Relaxed surfaces of Sr4GeTi3O12 (P4/mnc)

Miller indices refer to the conventional cell with roughly a = 5.5 Å, c = 15.5 Å. A slab's termination, or an adsorbate's site, needn't be the most stable one. Unless it was free, the lattice is the bulk crystal's, which may come from another functional.

A (100) slab (4 Ge, 48 O, 16 Sr and 12 Ti atoms), relaxed in r2SCAN:
80
Lattice="5.4868 0 0 0 15.5184 0 0 0 26.3712" pbc="T T F"
O 1.082 0 8.039
O 4.378 3.907 8.016
O 1.336 7.759 7.965
O 4.378 11.612 8.016
O 2.745 1.924 9.017
Sr 5.44 1.931 9.036
Sr 0.066 5.874 8.96
Sr 0.066 9.644 8.96
O 2.745 13.594 9.017
Sr 5.44 13.588 9.036
Ti 2.446 0 9.13
Ti 3.011 3.903 9.107
O 2.696 5.798 9.132
O 2.696 9.72 9.132
Ti 3.011 11.616 9.107
Ge 2.57 7.759 9.198
O 4.213 7.759 10.01
O 1.131 3.839 10.204
O 1.131 11.679 10.204
O 4.292 0 10.311
O 1.496 0 10.712
O 3.914 3.833 10.684
O 1.518 7.759 10.686
O 3.914 11.685 10.684
Ge 5.432 0 11.796
Sr 2.759 1.936 11.819
O 5.476 1.881 11.842
Ti 0.113 3.859 11.762
Sr 2.777 5.799 11.834
O 5.438 5.826 11.772
Sr 2.777 9.719 11.834
O 5.438 9.693 11.772
Ti 0.113 11.66 11.762
Sr 2.759 13.582 11.819
O 5.476 13.637 11.842
Ti 0.003 7.759 11.878
O 3.943 0 13.023
O 1.514 3.89 12.994
O 3.921 7.759 13.021
O 1.514 11.628 12.994
O 1.2 7.759 13.348
O 1.178 0 13.35
O 4.257 3.869 13.377
O 4.257 11.65 13.377
Ti 2.747 0 14.493
Sr 0.033 1.96 14.537
O 2.732 5.878 14.529
O 2.732 9.641 14.529
Sr 0.033 13.558 14.537
O 2.695 1.933 14.599
Ti 2.857 3.9 14.609
Sr 0.016 5.823 14.552
Ge 2.688 7.759 14.576
Sr 0.016 9.695 14.552
Ti 2.857 11.618 14.609
O 2.695 13.585 14.599
O 4.262 0 15.685
O 1.171 3.926 15.687
O 4.24 7.759 15.659
O 1.171 11.593 15.687
O 1.548 7.759 16.06
O 3.874 3.92 16.167
O 3.874 11.598 16.167
O 1.47 0 16.362
Ge 5.314 0 17.173
O 5.44 1.961 17.239
Ti 5.189 7.759 17.241
O 5.44 13.557 17.239
Ti 0.267 3.856 17.264
Sr 2.697 5.828 17.335
Sr 2.697 9.69 17.335
Ti 0.267 11.662 17.264
Sr 2.809 1.885 17.411
O 0.001 5.835 17.354
O 0.001 9.683 17.354
Sr 2.809 13.633 17.411
O 3.825 7.759 18.332
O 4.079 0 18.406
O 1.635 3.853 18.355
O 1.635 11.666 18.355

A (100) slab (4 Ge, 48 O, 16 Sr and 12 Ti atoms), relaxed in r2SCAN:
80
Lattice="5.4868 0 0 0 15.5184 0 0 0 26.4589" pbc="T T F"
O 4.096 0 7.684
O 1.322 0 7.752
O 4.355 4.03 8.021
O 4.355 11.488 8.021
Sr 5.457 1.768 8.655
O 2.518 6.154 8.681
O 2.518 9.364 8.681
Sr 5.457 13.751 8.655
Ti 2.739 0 8.752
O 2.709 2.088 9.061
Ti 2.98 3.881 9.098
Ti 2.98 11.638 9.098
O 2.709 13.431 9.061
Sr 5.485 5.809 9.211
Sr 5.485 9.71 9.211
Ge 2.691 7.759 9.378
O 4.234 7.759 10.232
O 1.186 4.009 10.252
O 1.186 11.509 10.252
O 4.186 0 10.408
O 1.428 0 10.573
O 1.446 7.759 10.627
O 3.909 4.073 10.653
O 3.909 11.445 10.653
Ge 5.485 0 11.651
Sr 2.758 1.879 11.657
Sr 2.758 13.64 11.657
O 5.443 1.948 11.803
Ti 0.117 3.862 11.797
Ti 0.117 11.656 11.797
O 5.443 13.571 11.803
O 5.466 5.858 11.893
O 5.466 9.66 11.893
Sr 2.754 5.805 12.062
Ti 0.012 7.759 12.081
Sr 2.754 9.713 12.062
O 4.059 0 13.072
O 1.492 3.85 13.051
O 1.492 11.669 13.051
O 3.979 7.759 13.208
O 1.235 0 13.251
O 4.236 3.91 13.408
O 1.315 7.759 13.386
O 4.236 11.609 13.408
Ti 2.755 0 14.378
Sr 0.011 1.954 14.397
Sr 0.011 13.564 14.397
O 2.722 1.901 14.566
O 2.722 13.617 14.566
Ti 2.86 3.897 14.662
O 2.699 5.811 14.656
O 2.699 9.707 14.656
Ti 2.86 11.621 14.662
Sr 0.015 5.881 14.802
Ge 2.742 7.759 14.808
Sr 0.015 9.638 14.802
O 4.19 0 15.832
O 1.166 3.686 15.806
O 1.166 11.832 15.806
O 4.172 7.759 15.885
O 1.443 7.759 16.05
O 1.491 0 16.227
O 3.929 3.75 16.207
O 3.929 11.769 16.207
Ge 5.435 0 17.081
Sr 2.742 1.95 17.248
Sr 2.742 13.568 17.248
Ti 0.237 3.879 17.361
O 5.452 5.672 17.398
O 5.452 9.847 17.398
Ti 0.237 11.64 17.361
Ti 5.482 7.759 17.707
O 5.261 1.605 17.778
Sr 2.714 5.992 17.804
Sr 2.714 9.527 17.804
O 5.261 13.913 17.778
O 1.611 3.729 18.438
O 1.611 11.789 18.438
O 4.065 7.759 18.707
O 1.353 7.759 18.774

A (001) slab (2 Ge, 24 O, 8 Sr and 6 Ti atoms), relaxed in r2SCAN with the first 20 atoms held:
40
Lattice="5.4868 0 0 0 5.4868 0 0 0 28.9993" pbc="T T F"
O 2.743 2.743 11.534
O 0 0 11.586
Sr 2.743 0 11.564
Sr 0 2.743 11.564
Ti 0 0 13.54
O 4.041 1.298 13.522
O 1.298 1.445 13.522
Ti 2.743 2.743 13.505
O 4.189 4.041 13.522
O 1.445 4.189 13.522
O 0 0 15.511
Sr 2.743 0 15.48
Sr 0 2.743 15.48
O 2.743 2.743 15.459
Ge 0 0 17.402
O 1.373 1.329 17.402
O 4.158 1.373 17.402
Ti 2.743 2.743 17.402
O 1.329 4.114 17.402
O 4.114 4.158 17.402
O 0 0 7.691
O 2.743 2.743 7.731
Sr 2.743 0 7.886
Sr 0 2.743 7.886
Ti 0 0 9.593
O 1.398 1.384 9.638
O 4.102 1.398 9.638
Ge 2.743 2.743 9.61
O 1.384 4.089 9.638
O 4.089 4.102 9.638
O 0 0 19.303
Sr 2.743 0 19.444
Sr 0 2.743 19.444
O 2.743 2.743 19.357
Ti 0 0 21.159
Ti 2.743 2.743 21.197
O 1.367 1.372 21.271
O 4.115 1.367 21.271
O 1.372 4.12 21.271
O 4.12 4.115 21.271

A (111) slab (6 Ge, 72 O, 24 Sr and 18 Ti atoms), relaxed in r2SCAN with the first 44 atoms held:
120
Lattice="7.7596 0 0 3.8798 15.9961 0 0 0 26.7043" pbc="T T F"
O 3.88 7.48 11.464
O 7.76 7.53 11.476
Sr 5.82 15.508 11.471
Sr 9.699 15.508 11.471
O 9.699 9.435 11.845
O 3.775 1.411 11.946
O 7.864 1.411 11.946
Ti 3.88 9.392 11.942
O 5.82 9.384 12.047
Ti 7.76 9.426 11.951
Sr 1.94 3.311 12.421
Sr 5.82 3.311 12.421
O 3.88 11.288 12.416
O 7.76 11.338 12.429
O 3.911 5.182 12.859
O 7.729 5.168 12.916
Ti 3.88 13.173 12.887
O 5.849 13.18 12.857
Ge 7.76 13.173 12.887
O 9.67 13.165 12.917
O 7.76 15.008 13.346
Sr 1.94 7.039 13.353
Sr 5.82 7.039 13.353
O 3.88 15.058 13.358
O 5.82 0.966 13.727
Ti 3.88 0.923 13.824
Ti 7.76 0.958 13.832
O 3.775 8.939 13.828
O 7.864 8.939 13.828
O 1.94 0.915 13.929
O 3.88 2.82 14.298
O 7.76 2.87 14.31
Sr 5.82 10.838 14.303
Sr 9.699 10.838 14.303
O 1.911 4.712 14.739
O 7.729 12.71 14.741
Ti 3.88 4.704 14.769
O 5.849 4.697 14.799
Ge 7.76 4.704 14.769
O 3.911 12.695 14.798
O 7.76 6.539 15.228
O 3.88 6.589 15.24
Sr 5.82 14.567 15.235
Sr 9.699 14.567 15.235
O 7.798 8.547 7.8
Sr 5.846 0.635 7.935
O 5.711 10.267 7.858
O 9.904 10.228 8.011
O 4.112 2.5 8.202
O 7.545 2.502 8.215
Ti 7.664 10.21 8.165
Ti 3.902 10.628 8.301
O 7.818 12.31 8.572
O 3.901 12.372 8.706
Sr 1.975 4.195 8.773
Sr 5.813 4.244 8.832
O 9.818 14.255 8.919
O 7.801 5.969 9.146
O 3.855 6.117 9.128
Ti 7.661 14.016 9.213
O 5.772 14.062 9.226
Ge 3.871 14.139 9.283
O 7.805 15.942 9.413
Sr 5.889 7.838 9.545
Sr 9.638 7.858 9.503
O 3.926 15.936 9.455
Ti 3.857 1.893 9.903
Ti 7.808 1.915 9.922
O 1.957 1.982 10.001
O 4.013 9.882 9.959
O 7.645 9.987 10.003
O 5.829 1.762 10.169
Sr 9.636 11.761 10.508
O 7.741 3.722 10.599
O 3.915 3.801 10.562
Sr 5.839 11.757 10.592
O 1.979 5.61 11.029
Ti 7.774 5.62 10.966
Ge 3.883 5.652 10.957
O 5.793 5.665 10.989
O 7.83 13.629 11.013
O 3.797 13.668 11.014
O 5.817 8.498 15.654
O 4.043 0.435 15.757
O 7.585 0.52 15.789
O 9.701 8.446 15.799
Ti 3.895 8.463 15.811
Ti 7.735 8.466 15.8
Sr 1.933 2.346 16.123
O 3.886 10.392 16.143
O 7.757 10.371 16.124
Sr 5.85 2.413 16.161
O 9.734 12.296 16.546
O 5.788 12.2 16.633
O 3.793 4.214 16.67
O 7.828 4.166 16.652
Ge 3.899 12.245 16.71
Ti 7.702 12.205 16.749
Sr 1.895 6.27 17.124
O 3.864 14.134 17.155
O 7.812 14.157 17.241
Sr 5.894 6.237 17.371
O 1.963 0.069 17.543
Ti 7.719 15.991 17.508
Ti 7.704 0.079 17.554
O 3.934 8.021 17.641
O 7.705 8.105 17.611
Sr 9.709 9.924 17.887
O 3.987 1.858 18.043
Sr 5.762 10.048 17.993
O 9.737 15.818 17.999
O 7.68 1.888 18.16
Ge 3.855 3.57 18.356
Ti 8.031 3.831 18.478
O 7.934 11.626 18.467
O 3.73 11.65 18.451
O 2.141 3.868 18.71
Sr 9.762 13.408 18.766
O 5.268 4.295 18.95
O 7.702 5.415 19.001
